Relaxed structures from a DFT study of Si substituting for Co at the Σ11 (113)[1-10] symmetric tilt grain boundary in fluorite CoSi2

They can include metastable forms and reference structures, such as a clean host or a free molecule. Learned potentials proposed many of the starting structures, and made any amorphous part.

A periodic cell (Co59Si121), relaxed in r2SCAN with the first 26 atoms held:
180
Lattice="9.3966 6.233 0 -5.638 6.233 0 0 0 24.167" pbc="T T T"
Si -1.751 3.025 0.036
Si 1.753 2.995 0.038
Si 3.632 9.229 0.038
Si 0.128 9.258 0.036
Si -3.774 4.719 1.103
Si 3.744 4.719 1.103
Si 0.012 4.784 1.135
Si 1.891 11.017 1.135
Si -1.89 6.442 1.382
Si 5.627 6.442 1.382
Si 0.009 0.153 1.489
Si 1.889 6.386 1.489
Si 1.903 6.186 22.574
Si 3.783 12.419 22.574
Si -1.891 6.326 22.694
Si 5.626 6.326 22.694
Co -0.003 2.228 22.853
Co 1.876 8.461 22.853
Si -3.765 4.527 23.04
Si 3.752 4.527 23.04
Si -0.001 4.692 23.037
Si 1.878 10.925 23.037
Co -3.831 6.83 24.094
Co 3.687 6.83 24.094
Co 0.06 6.886 24.142
Co 7.578 6.886 24.142
Co -1.872 4.11 2.026
Co 5.644 4.109 2.026
Co 3.75 10.278 2.05
Co 1.87 4.046 2.052
Si 1.884 1.767 2.284
Si 0.002 8.032 2.282
Si 3.762 8.001 2.287
Si 7.518 8.033 2.281
Si -0.013 3.494 3.285
Si 3.769 3.489 3.268
Si 1.869 9.72 3.281
Si 5.651 9.722 3.265
Co -1.873 7.444 3.446
Co 5.645 7.443 3.447
Co -0.001 1.217 3.479
Co 1.879 7.445 3.477
Si -1.873 5.203 4.044
Si 1.879 5.196 4.043
Si 5.641 5.201 4.043
Si 3.761 11.429 4.037
Si -3.749 6.883 4.714
Si -0.005 6.894 4.735
Si 3.768 6.883 4.716
Si 7.514 6.895 4.733
Co -3.751 4.631 5.234
Co 3.762 4.63 5.239
Co 1.881 10.865 5.242
Co -0.002 4.64 5.256
Si 0.002 2.337 5.542
Si -1.87 8.556 5.537
Si 1.883 8.559 5.545
Si 5.647 8.56 5.536
Si -1.882 4.072 6.434
Si 1.882 4.061 6.419
Si 5.636 4.055 6.414
Si 3.77 10.28 6.402
Co 1.886 1.754 6.718
Co 3.768 7.979 6.724
Co 0.002 7.995 6.755
Co 7.52 8.01 6.756
Si -3.748 5.744 7.218
Si 0.005 5.741 7.247
Si 3.751 5.738 7.228
Si 7.534 5.762 7.191
Si 0.012 1.212 7.924
Si -1.884 7.424 7.95
Si 1.889 7.419 7.934
Si 5.647 7.43 7.944
Co -1.891 5.193 8.51
Co 1.883 5.179 8.499
Co 5.636 5.189 8.479
Co 3.79 11.397 8.465
Si -1.881 2.915 8.724
Si 1.906 2.875 8.659
Si -0.019 9.108 8.724
Si 3.801 9.087 8.677
Si 1.843 10.726 9.386
Si -3.706 4.581 9.705
Si 3.835 4.596 9.665
Si -0.064 4.656 9.672
Co 0.041 2.386 9.986
Co -1.886 8.527 10.008
Co 5.64 8.508 10.028
Co 1.924 8.555 9.982
Si 0.078 0.156 10.332
Si 5.639 6.172 10.529
Si 1.868 6.285 10.484
Si -1.879 6.159 10.61
Co 1.903 4.016 10.77
Co 3.574 10.46 10.849
Si 3.77 7.786 10.945
Si 7.561 7.991 10.945
Si 1.904 1.596 10.958
Si 0.015 7.943 10.961
Si 7.647 5.591 12.007
Co 0.079 5.663 12.009
Si 3.685 3.242 12.121
Si 0.15 3.301 12.125
Co 3.747 5.601 12.056
Co -3.85 5.658 12.066
Si 5.385 9.534 12.104
Si 2.054 9.289 12.152
Si 1.872 1.516 13.217
Si 0.006 7.743 13.198
Si 3.734 7.686 13.219
Si 7.524 7.837 13.19
Si -1.885 6.051 13.469
Si 1.876 6.064 13.566
Si 5.589 6.08 13.572
Si 3.799 12.396 13.684
Co -0.005 2.228 14.138
Co -1.885 8.381 14.121
Co 5.623 8.403 14.1
Co 1.883 8.386 14.179
Si 3.748 4.437 14.399
Si -3.756 4.462 14.387
Si -0.015 4.504 14.391
Si 1.862 10.598 14.553
Si -1.9 2.783 15.378
Si 1.891 2.76 15.392
Si -0.025 8.973 15.386
Si 3.772 8.978 15.4
Co -1.894 5.055 15.548
Co 1.876 5.031 15.579
Co 5.625 5.039 15.567
Co 3.75 11.262 15.588
Si -0.006 1.065 16.147
Si 5.634 7.289 16.14
Si -1.886 7.287 16.151
Si 1.872 7.272 16.175
Si -3.758 5.597 16.849
Si -0.012 5.602 16.822
Si 3.753 5.59 16.854
Si 7.506 5.614 16.851
Co 7.509 7.862 17.337
Co 1.873 1.617 17.352
Co 3.762 7.844 17.357
Co -0.008 7.851 17.358
Si -1.89 3.934 17.645
Si 1.879 3.919 17.655
Si 5.626 3.918 17.661
Si 3.759 10.146 17.665
Si -0.008 2.195 18.525
Si -1.887 8.417 18.539
Si 1.879 8.422 18.532
Si 5.639 8.419 18.538
Co -0.005 4.503 18.82
Co 1.875 10.734 18.827
Co -3.762 4.485 18.86
Co 3.756 4.484 18.864
Si -3.768 6.743 19.345
Si 0.003 6.745 19.348
Si 3.751 6.741 19.349
Si 7.521 6.747 19.339
Si -1.877 5.057 20.049
Si 1.87 5.056 20.046
Si 3.751 11.291 20.047
Si 5.641 5.057 20.052
Co -0.003 1.071 20.594
Co -1.88 7.291 20.599
Co 1.878 7.301 20.599
Co 5.641 7.293 20.598
Si 3.762 3.346 20.834
Si -0.01 3.387 20.767
Si 1.872 9.617 20.768
Si 5.643 9.582 20.832
Si 1.949 1.624 21.77
Si -0.081 7.878 21.788
Si 3.83 7.858 21.769
Si 7.438 7.879 21.788
Co 1.85 3.908 22.084
Co -1.855 3.96 22.099
Co 5.662 3.959 22.099
Co 3.729 10.142 22.084

A periodic cell (Co59Si121), relaxed in r2SCAN with the first 26 atoms held:
180
Lattice="9.3966 6.233 0 -5.638 6.233 0 0 0 24.167" pbc="T T T"
Si -1.751 3.025 0.036
Si 1.753 2.995 0.038
Si 3.632 9.229 0.038
Si 0.128 9.258 0.036
Si -3.774 4.719 1.103
Si 3.744 4.719 1.103
Si 0.012 4.784 1.135
Si 1.891 11.017 1.135
Si -1.89 6.442 1.382
Si 5.627 6.442 1.382
Si 0.009 0.153 1.489
Si 1.889 6.386 1.489
Si 1.903 6.186 22.574
Si 3.783 12.419 22.574
Si -1.891 6.326 22.694
Si 5.626 6.326 22.694
Co -0.003 2.228 22.853
Co 1.876 8.461 22.853
Si -3.765 4.527 23.04
Si 3.752 4.527 23.04
Si -0.001 4.692 23.037
Si 1.878 10.925 23.037
Co -3.831 6.83 24.094
Co 3.687 6.83 24.094
Co 0.06 6.886 24.142
Co 7.578 6.886 24.142
Co 1.869 4.045 2.05
Co -1.874 4.11 2.028
Co 5.644 4.11 2.028
Co 3.749 10.28 2.051
Si 1.88 1.767 2.286
Si -0.002 8.034 2.282
Si 3.762 8.002 2.285
Si 7.515 8.033 2.282
Si -0.015 3.487 3.28
Si 3.766 3.487 3.265
Si 1.868 9.728 3.284
Si 5.645 9.726 3.271
Co -1.876 7.442 3.444
Co -0.006 1.213 3.479
Co 5.642 7.446 3.452
Co 1.876 7.45 3.477
Si -1.883 5.203 4.046
Si 1.872 5.197 4.037
Si 5.639 5.204 4.044
Si 3.756 11.428 4.043
Si -3.755 6.883 4.714
Si -0.009 6.893 4.734
Si 3.762 6.887 4.714
Si 7.509 6.897 4.74
Co -3.759 4.633 5.247
Co -0.01 4.635 5.243
Co 3.754 4.631 5.233
Co 1.875 10.873 5.253
Si -0.01 2.331 5.546
Si -1.879 8.556 5.534
Si 1.87 8.569 5.541
Si 5.642 8.562 5.542
Si 1.869 4.049 6.401
Si -1.884 4.066 6.436
Si 5.633 4.063 6.413
Si 3.758 10.303 6.423
Co 1.876 1.748 6.716
Co 3.753 7.996 6.722
Co -0.008 8 6.753
Co 7.514 8.004 6.766
Si -3.768 5.741 7.24
Si -0.015 5.743 7.223
Si 3.746 5.759 7.192
Si 7.526 5.75 7.233
Si 0.003 1.202 7.946
Si -1.892 7.419 7.94
Si 1.879 7.438 7.925
Si 5.626 7.437 7.944
Co -1.885 5.186 8.506
Co 1.853 5.172 8.466
Co 5.633 5.193 8.486
Co 3.759 11.428 8.508
Si -1.884 2.905 8.734
Si 1.86 2.853 8.668
Si 0.003 9.122 8.713
Si 3.763 9.119 8.663
Si 3.792 4.496 9.418
Si 1.816 10.871 9.647
Si -3.693 4.618 9.685
Si -0.055 4.614 9.672
Co 0.036 2.353 10.006
Co -1.911 8.514 9.992
Co 5.6 8.531 10.01
Co 1.896 8.604 9.989
Si 1.764 6.369 10.358
Si -0.042 0.07 10.493
Si 5.668 6.209 10.521
Si -1.86 6.147 10.601
Co 2.025 4.162 10.825
Co 3.749 10.255 10.778
Si 1.872 1.548 10.938
Si 3.738 7.838 10.952
Si -0.008 7.986 10.965
Si 7.523 7.974 10.954
Co -3.82 5.612 12.039
Co 0.083 5.678 12.004
Co 7.538 5.682 12.015
Si 0.174 3.287 12.112
Si 3.641 5.489 12.064
Si 5.544 9.512 12.114
Si 1.949 9.551 12.119
Si 3.57 3.014 12.161
Si 1.864 1.432 13.225
Si 0.01 7.758 13.193
Si 3.754 7.768 13.213
Si 7.545 7.808 13.179
Si -1.86 6 13.449
Si 5.719 6.107 13.571
Si 3.73 12.33 13.564
Si 1.829 6.144 13.663
Co 0.02 2.206 14.132
Co 1.897 8.443 14.13
Co 5.632 8.405 14.117
Co -1.886 8.299 14.165
Si -3.759 4.47 14.383
Si 0 4.467 14.395
Si 1.891 10.709 14.404
Si 3.77 4.31 14.538
Si 1.879 2.725 15.401
Si -1.874 2.759 15.373
Si 0.007 8.967 15.387
Si 3.774 9.008 15.39
Co -1.879 5.032 15.543
Co 1.896 5.02 15.582
Co 5.635 5.029 15.553
Co 3.765 11.283 15.571
Si 0.007 1.06 16.142
Si 1.894 7.284 16.146
Si 5.639 7.283 16.14
Si -1.879 7.257 16.191
Si -3.751 5.586 16.843
Si 0.001 5.592 16.824
Si 7.518 5.604 16.825
Si 3.771 5.598 16.867
Co 0.012 7.842 17.35
Co 3.766 7.852 17.348
Co 7.518 7.851 17.337
Co 1.882 1.607 17.37
Si -1.882 3.922 17.644
Si 1.887 3.907 17.663
Si 5.637 3.914 17.657
Si 3.767 10.157 17.65
Si -0.004 2.187 18.526
Si -1.868 8.412 18.545
Si 1.888 8.423 18.526
Si 5.645 8.418 18.534
Co 0.003 4.497 18.819
Co 1.882 10.733 18.817
Co -3.753 4.482 18.859
Co 3.763 4.48 18.863
Si 0.011 6.741 19.347
Si 3.754 6.739 19.343
Si 7.525 6.745 19.339
Si -3.766 6.737 19.354
Si -1.869 5.054 20.047
Si 1.877 5.054 20.046
Si 5.649 5.055 20.049
Si 3.757 11.287 20.043
Co -0.002 1.067 20.598
Co -1.874 7.287 20.601
Co 1.884 7.302 20.597
Co 5.642 7.291 20.593
Si 3.765 3.344 20.833
Si -0.007 3.384 20.766
Si 1.875 9.62 20.766
Si 5.644 9.58 20.831
Si 1.951 1.623 21.77
Si -0.077 7.878 21.788
Si 3.832 7.858 21.769
Si 7.438 7.878 21.788
Co 1.85 3.908 22.084
Co -1.854 3.959 22.098
Co 5.663 3.96 22.098
Co 3.73 10.142 22.084

A periodic cell (Co59Si121), relaxed in r2SCAN with the first 26 atoms held:
180
Lattice="9.3966 6.233 0 -5.638 6.233 0 0 0 24.167" pbc="T T T"
Si -1.751 3.025 0.036
Si 1.753 2.995 0.038
Si 3.632 9.229 0.038
Si 0.128 9.258 0.036
Si -3.774 4.719 1.103
Si 3.744 4.719 1.103
Si 0.012 4.784 1.135
Si 1.891 11.017 1.135
Si -1.89 6.442 1.382
Si 5.627 6.442 1.382
Si 0.009 0.153 1.489
Si 1.889 6.386 1.489
Si 1.903 6.186 22.574
Si 3.783 12.419 22.574
Si -1.891 6.326 22.694
Si 5.626 6.326 22.694
Co -0.003 2.228 22.853
Co 1.876 8.461 22.853
Si -3.765 4.527 23.04
Si 3.752 4.527 23.04
Si -0.001 4.692 23.037
Si 1.878 10.925 23.037
Co -3.831 6.83 24.094
Co 3.687 6.83 24.094
Co 0.06 6.886 24.142
Co 7.578 6.886 24.142
Co -1.873 4.108 2.027
Co 5.645 4.108 2.028
Co 1.87 4.044 2.051
Co 3.749 10.278 2.051
Si 1.882 1.765 2.285
Si 0.001 8.03 2.282
Si 3.763 7.999 2.285
Si 7.517 8.031 2.281
Si -0.012 3.488 3.283
Si 3.769 3.486 3.268
Si 1.868 9.722 3.285
Si 5.648 9.721 3.269
Co -1.874 7.44 3.446
Co 5.645 7.441 3.449
Co -0.003 1.212 3.478
Co 1.879 7.445 3.478
Si -1.876 5.198 4.047
Si 1.88 5.192 4.042
Si 5.642 5.199 4.048
Si 3.758 11.424 4.043
Si -3.752 6.876 4.713
Si -0.005 6.888 4.733
Si 3.767 6.877 4.715
Si 7.513 6.889 4.739
Co -3.756 4.627 5.242
Co 3.763 4.626 5.241
Co -0.001 4.632 5.251
Co 1.879 10.866 5.254
Si -0.004 2.327 5.546
Si -1.873 8.553 5.536
Si 1.879 8.56 5.545
Si 5.648 8.554 5.539
Si -1.88 4.057 6.43
Si 1.882 4.05 6.415
Si 5.637 4.058 6.427
Si 3.763 10.286 6.42
Co 1.88 1.742 6.713
Co 0.001 7.993 6.749
Co 3.765 7.978 6.716
Co 7.518 7.993 6.76
Si -3.763 5.732 7.235
Si 0.009 5.736 7.237
Si 3.756 5.734 7.231
Si 7.53 5.737 7.24
Si 0.008 1.188 7.941
Si -1.884 7.417 7.931
Si 1.888 7.418 7.927
Si 5.635 7.421 7.942
Co -1.878 5.18 8.492
Co 1.882 5.171 8.486
Co 5.639 5.181 8.494
Co 3.765 11.406 8.497
Si -1.88 2.892 8.729
Si 1.886 2.854 8.659
Si -0.002 9.124 8.716
Si 3.775 9.09 8.662
Si -3.676 4.593 9.68
Si -0.066 4.612 9.658
Si 3.834 4.588 9.664
Si 1.821 10.841 9.65
Co 0.035 2.328 9.992
Co -1.901 8.505 9.983
Co 5.618 8.51 10.007
Co 1.915 8.556 9.971
Si -0.015 0.055 10.474
Si 5.657 6.168 10.549
Si 1.862 6.284 10.461
Si -1.866 6.137 10.592
Co 1.884 4.017 10.749
Co 3.775 10.247 10.759
Si 1.888 1.541 10.937
Si 3.759 7.784 10.944
Si 0.008 7.927 10.913
Si 7.533 7.96 10.95
Co 7.606 5.635 12.012
Co 0.07 5.662 12.005
Si 3.631 3.187 12.066
Si 0.137 3.264 12.109
Co -3.791 5.58 12.076
Co 3.687 5.579 12.068
Si 5.525 9.443 12.117
Si 2 9.451 12.066
Si 0.004 7.775 13.139
Si 1.894 1.475 13.2
Si 5.657 6.041 13.241
Si 3.718 7.697 13.211
Si 7.556 7.768 13.178
Si -1.861 6.036 13.469
Si 3.796 12.356 13.548
Si 1.834 6.124 13.559
Co 0.029 2.205 14.124
Co 5.627 8.29 14.118
Co -1.868 8.406 14.111
Co 1.863 8.473 14.129
Si 3.641 4.449 14.237
Si 1.996 10.731 14.225
Si -3.752 4.419 14.37
Si 0.004 4.478 14.379
Si -1.866 2.763 15.347
Si 1.895 2.759 15.376
Si -0.019 8.88 15.375
Si 3.758 8.998 15.365
Co -1.885 5.03 15.531
Si 5.632 5.074 15.511
Co 1.908 5.052 15.564
Co 3.75 11.277 15.55
Si 0.029 1.079 16.122
Si -1.898 7.262 16.131
Si 1.875 7.306 16.129
Si 5.639 7.415 16.204
Si -3.753 5.589 16.825
Si -0.007 5.587 16.807
Si 3.645 5.65 16.925
Si 7.64 5.659 16.883
Co 1.887 1.615 17.344
Co -0.007 7.836 17.345
Co 3.76 7.859 17.35
Co 7.521 7.86 17.335
Si -1.884 3.932 17.639
Si 1.865 3.903 17.648
Si 3.781 10.15 17.646
Si 5.626 3.814 17.764
Si 0.006 2.194 18.523
Si -1.893 8.391 18.547
Si 1.885 8.405 18.535
Si 5.647 8.439 18.559
Co -0.001 4.499 18.815
Co 3.771 4.482 18.837
Co 1.861 10.734 18.785
Co -3.759 4.492 18.853
Si -3.766 6.744 19.345
Si 0 6.734 19.35
Si 3.755 6.749 19.362
Si 7.524 6.755 19.353
Si -1.873 5.059 20.047
Si 1.872 5.056 20.043
Si 3.748 11.29 20.038
Si 5.646 5.069 20.074
Co -0.004 1.068 20.593
Co -1.878 7.294 20.603
Co 1.88 7.301 20.594
Co 5.641 7.299 20.596
Si 3.763 3.346 20.831
Si -0.011 3.386 20.765
Si 1.872 9.622 20.761
Si 5.645 9.591 20.833
Si 1.947 1.621 21.77
Si -0.077 7.874 21.79
Si 3.83 7.86 21.774
Si 7.439 7.881 21.79
Co 1.852 3.909 22.076
Co -1.855 3.961 22.098
Co 5.663 3.959 22.096
Co 3.726 10.146 22.075

A periodic cell (Co59Si121), relaxed in r2SCAN with the first 26 atoms held:
180
Lattice="9.3966 6.233 0 -5.638 6.233 0 0 0 24.167" pbc="T T T"
Si -1.751 3.025 0.036
Si 1.753 2.995 0.038
Si 3.632 9.229 0.038
Si 0.128 9.258 0.036
Si -3.774 4.719 1.103
Si 3.744 4.719 1.103
Si 0.012 4.784 1.135
Si 1.891 11.017 1.135
Si -1.89 6.442 1.382
Si 5.627 6.442 1.382
Si 0.009 0.153 1.489
Si 1.889 6.386 1.489
Si 1.903 6.186 22.574
Si 3.783 12.419 22.574
Si -1.891 6.326 22.694
Si 5.626 6.326 22.694
Co -0.003 2.228 22.853
Co 1.876 8.461 22.853
Si -3.765 4.527 23.04
Si 3.752 4.527 23.04
Si -0.001 4.692 23.037
Si 1.878 10.925 23.037
Co -3.831 6.83 24.094
Co 3.687 6.83 24.094
Co 0.06 6.886 24.142
Co 7.578 6.886 24.142
Co -1.873 4.108 2.027
Co 5.644 4.108 2.028
Co 1.87 4.044 2.051
Co 3.749 10.277 2.051
Si 1.881 1.765 2.285
Si -0.001 8.031 2.283
Si 3.76 7.999 2.285
Si 7.515 8.03 2.282
Si -0.014 3.486 3.283
Si 3.768 3.486 3.269
Si 1.866 9.72 3.284
Si 5.646 9.719 3.268
Co -1.875 7.44 3.447
Co 5.64 7.44 3.448
Co -0.005 1.211 3.478
Co 1.876 7.444 3.48
Si -1.881 5.197 4.047
Si 1.876 5.191 4.043
Si 5.638 5.197 4.049
Si 3.754 11.423 4.043
Si -3.755 6.874 4.71
Si -0.007 6.887 4.737
Si 3.763 6.876 4.718
Si 7.508 6.886 4.735
Co -3.761 4.624 5.242
Co 3.758 4.625 5.243
Co -0.007 4.63 5.25
Co 1.874 10.864 5.254
Si -0.01 2.325 5.544
Si -1.876 8.551 5.537
Si 1.874 8.559 5.548
Si 5.639 8.551 5.54
Si 1.876 4.049 6.413
Si -1.887 4.052 6.428
Si 5.633 4.057 6.433
Si 3.756 10.281 6.419
Co 1.876 1.738 6.709
Co 3.757 7.974 6.721
Co -0.003 7.993 6.755
Co 7.509 7.987 6.754
Si -3.772 5.728 7.234
Si 0.002 5.736 7.234
Si 3.751 5.731 7.235
Si 7.52 5.731 7.242
Si 0 1.178 7.927
Si -1.89 7.413 7.931
Si 1.88 7.42 7.938
Si 5.628 7.417 7.949
Co -1.89 5.176 8.49
Co 1.874 5.172 8.483
Co 5.635 5.18 8.501
Co 3.753 11.395 8.495
Si -1.895 2.886 8.724
Si 1.882 2.853 8.651
Si -0.005 9.121 8.727
Si 3.763 9.083 8.671
Si -0.073 4.601 9.636
Si -3.689 4.588 9.681
Si 3.828 4.588 9.664
Si 1.807 10.835 9.666
Co 0.022 2.318 9.964
Co -1.907 8.499 9.984
Co 5.612 8.508 10.01
Co 1.905 8.553 9.999
Si -0.033 0.046 10.467
Si 1.849 6.285 10.459
Si -1.876 6.141 10.577
Si 5.656 6.144 10.594
Co 1.874 4.016 10.741
Co 3.756 10.242 10.768
Si 1.872 1.532 10.905
Si 3.76 7.771 10.946
Si -0.004 7.94 10.944
Si 7.526 7.937 10.943
Co -3.835 5.601 12.049
Co 0.025 5.63 12.027
Co 7.601 5.64 12.032
Si 0.116 3.217 12.064
Si 3.615 3.19 12.063
Co 3.725 5.567 12.069
Si 2.016 9.465 12.122
Si 5.508 9.463 12.11
Si 1.847 1.478 13.164
Si 3.775 7.696 13.211
Si -0.017 7.767 13.175
Si 7.554 7.771 13.174
Si -1.927 6.066 13.443
Si 1.863 6.089 13.374
Si 5.699 6.061 13.452
Si 3.75 12.33 13.577
Co 0.026 2.241 14.132
Co 1.885 8.346 14.142
Co -1.915 8.401 14.104
Co 5.649 8.377 14.106
Si 3.895 4.446 14.207
Si -0.13 4.494 14.207
Si -3.758 4.448 14.372
Si 1.881 10.671 14.385
Si 1.88 2.649 15.382
Si -1.884 2.761 15.361
Si -0.02 8.992 15.353
Si 3.79 8.995 15.363
Co 5.617 5.039 15.529
Co -1.864 5.054 15.525
Si 1.893 5.058 15.559
Co 3.758 11.262 15.56
Si -0.012 1.04 16.128
Si -1.884 7.293 16.129
Si 5.661 7.301 16.126
Si 1.894 7.43 16.208
Si -3.755 5.579 16.826
Si 7.511 5.597 16.805
Si -0.109 5.644 16.872
Si 3.88 5.651 16.904
Co 0.003 7.856 17.337
Co 7.523 7.851 17.332
Co 1.88 1.601 17.351
Co 3.772 7.859 17.352
Si -1.897 3.91 17.636
Si 5.654 3.914 17.642
Si 3.766 10.161 17.647
Si 1.888 3.801 17.784
Si -0.016 2.163 18.533
Si -1.864 8.397 18.545
Si 1.888 8.445 18.549
Si 5.653 8.422 18.537
Co 0.017 4.497 18.789
Co 3.75 4.482 18.831
Co 1.879 10.743 18.816
Co -3.751 4.483 18.852
Si -3.766 6.731 19.35
Si 7.523 6.747 19.342
Si 0.012 6.747 19.353
Si 3.758 6.751 19.359
Si -1.867 5.055 20.043
Si 5.645 5.061 20.046
Si 3.757 11.291 20.043
Si 1.876 5.068 20.069
Co 0.001 1.071 20.598
Co -1.872 7.29 20.595
Co 1.881 7.307 20.593
Co 5.641 7.293 20.598
Si 3.765 3.347 20.829
Si -0.005 3.386 20.76
Si 1.875 9.63 20.771
Si 5.642 9.583 20.829
Si 1.952 1.62 21.77
Si -0.078 7.879 21.791
Si 3.833 7.861 21.773
Si 7.439 7.877 21.788
Co 1.85 3.907 22.08
Co -1.852 3.962 22.09
Co 5.659 3.963 22.091
Co 3.73 10.143 22.084

A periodic cell (Co59Si121), relaxed in r2SCAN with the first 26 atoms held:
180
Lattice="9.3966 6.233 0 -5.638 6.233 0 0 0 24.167" pbc="T T T"
Si -1.751 3.025 0.036
Si 1.753 2.995 0.038
Si 3.632 9.229 0.038
Si 0.128 9.258 0.036
Si -3.774 4.719 1.103
Si 3.744 4.719 1.103
Si 0.012 4.784 1.135
Si 1.891 11.017 1.135
Si -1.89 6.442 1.382
Si 5.627 6.442 1.382
Si 0.009 0.153 1.489
Si 1.889 6.386 1.489
Si 1.903 6.186 22.574
Si 3.783 12.419 22.574
Si -1.891 6.326 22.694
Si 5.626 6.326 22.694
Co -0.003 2.228 22.853
Co 1.876 8.461 22.853
Si -3.765 4.527 23.04
Si 3.752 4.527 23.04
Si -0.001 4.692 23.037
Si 1.878 10.925 23.037
Co -3.831 6.83 24.094
Co 3.687 6.83 24.094
Co 0.06 6.886 24.142
Co 7.578 6.886 24.142
Co -1.873 4.109 2.028
Co 5.644 4.109 2.029
Co 1.869 4.046 2.053
Co 3.749 10.277 2.05
Si 1.883 1.767 2.287
Si -0.002 8.031 2.282
Si 3.761 7.999 2.288
Si 7.517 8.031 2.282
Si -0.014 3.488 3.288
Si 3.767 3.487 3.27
Si 1.869 9.72 3.279
Si 5.649 9.721 3.268
Co -1.874 7.44 3.447
Co -0.001 1.212 3.477
Co 1.875 7.443 3.481
Co 5.643 7.441 3.45
Si -1.878 5.196 4.049
Si 1.874 5.187 4.047
Si 5.639 5.198 4.045
Si 3.761 11.427 4.033
Si -3.753 6.878 4.717
Si -0.011 6.878 4.728
Si 3.767 6.872 4.708
Si 7.516 6.884 4.729
Co -3.753 4.628 5.242
Co 3.759 4.622 5.246
Co -0.01 4.625 5.262
Co 1.879 10.859 5.255
Si -0.003 2.32 5.549
Si -1.885 8.548 5.533
Si 5.657 8.549 5.533
Si 1.872 8.559 5.533
Si -1.889 4.039 6.445
Si 1.875 4.049 6.428
Si 5.639 4.05 6.409
Si 3.766 10.298 6.389
Co 1.879 1.742 6.727
Co 3.769 7.97 6.726
Co -0.016 7.976 6.756
Co 7.524 7.973 6.76
Si -3.759 5.726 7.241
Si 3.774 5.708 7.237
Si 7.542 5.723 7.232
Si -0.027 5.706 7.254
Si 1.886 7.359 7.82
Si -1.913 7.378 7.948
Si 5.664 7.366 7.932
Si 0.014 1.185 7.951
Co 5.649 5.137 8.53
Co -1.901 5.152 8.536
Co 1.879 5.197 8.513
Co 3.798 11.403 8.534
Si 3.998 9.137 8.55
Si -1.885 2.864 8.742
Si 1.877 2.851 8.675
Si -0.178 9.126 8.655
Si -0.077 4.587 9.667
Si 3.815 4.589 9.697
Si 1.857 11.15 9.687
Si -3.711 4.578 9.778
Si 1.861 8.6 9.891
Co 0.028 2.315 10.005
Co -1.901 8.486 10.013
Co 5.607 8.466 10.004
Si 1.862 6.232 10.524
Si -1.889 6.106 10.635
Si -5.601 6.243 10.552
Co 3.484 9.941 10.629
Si 5.613 6.1 10.669
Co 1.875 3.993 10.761
Si 1.879 1.553 10.974
Si 3.798 7.668 10.993
Si -0.052 7.863 10.983
Si 7.53 7.919 10.954
Co 0.079 5.682 12.045
Co 7.548 5.656 12.015
Si 0.133 3.247 12.128
Si 3.594 3.227 12.133
Co -3.811 5.579 12.062
Co 3.677 5.589 12.125
Si 5.526 9.461 12.083
Si 1.88 9.576 12.266
Si 1.872 1.466 13.234
Si 3.728 7.722 13.249
Si 0.034 7.762 13.229
Si 7.52 7.776 13.188
Si -1.869 6.046 13.499
Si 5.639 6.061 13.524
Si 1.867 6.099 13.636
Si 3.741 12.335 13.59
Co 0.006 2.201 14.139
Co -1.871 8.385 14.117
Co 5.62 8.399 14.112
Co 1.886 8.445 14.185
Si -3.767 4.464 14.371
Si 0 4.476 14.405
Si 3.757 4.457 14.406
Si 1.885 10.727 14.474
Si -1.892 2.765 15.366
Si 1.89 2.759 15.388
Si -0.019 9.004 15.396
Si 3.779 9.008 15.403
Co -1.887 5.042 15.55
Co 1.879 5.031 15.606
Co 5.63 5.051 15.573
Co 3.77 11.286 15.596
Si 0.004 1.068 16.148
Si -1.881 7.287 16.146
Si 5.634 7.295 16.145
Si 1.881 7.286 16.171
Si -3.748 5.597 16.847
Si -0.012 5.603 16.828
Si 7.514 5.617 16.841
Si 3.762 5.598 16.857
Co 7.515 7.863 17.341
Co 1.885 1.618 17.356
Co -0.006 7.854 17.354
Co 3.764 7.855 17.362
Si -1.887 3.932 17.642
Si 1.884 3.918 17.663
Si 5.63 3.929 17.659
Si 3.766 10.161 17.661
Si 0 2.195 18.523
Si -1.879 8.423 18.541
Si 1.878 8.429 18.528
Si 5.644 8.425 18.539
Co -0.004 4.503 18.824
Co 1.879 10.738 18.826
Co -3.754 4.489 18.865
Co 3.76 4.487 18.87
Si -3.765 6.744 19.345
Si 0.006 6.745 19.347
Si 3.753 6.744 19.349
Si 7.524 6.75 19.338
Si 1.872 5.057 20.047
Si 3.755 11.292 20.047
Si -1.873 5.059 20.051
Si 5.646 5.06 20.053
Co -0.001 1.072 20.595
Co -1.877 7.293 20.599
Co 1.88 7.304 20.597
Co 5.642 7.294 20.597
Si 3.764 3.347 20.835
Si -0.008 3.387 20.767
Si 1.873 9.62 20.769
Si 5.644 9.582 20.832
Si 1.95 1.625 21.77
Si -0.08 7.879 21.789
Si 3.832 7.858 21.771
Si 7.438 7.879 21.79
Co 1.85 3.909 22.085
Co -1.854 3.96 22.099
Co 5.662 3.96 22.1
Co 3.729 10.142 22.085
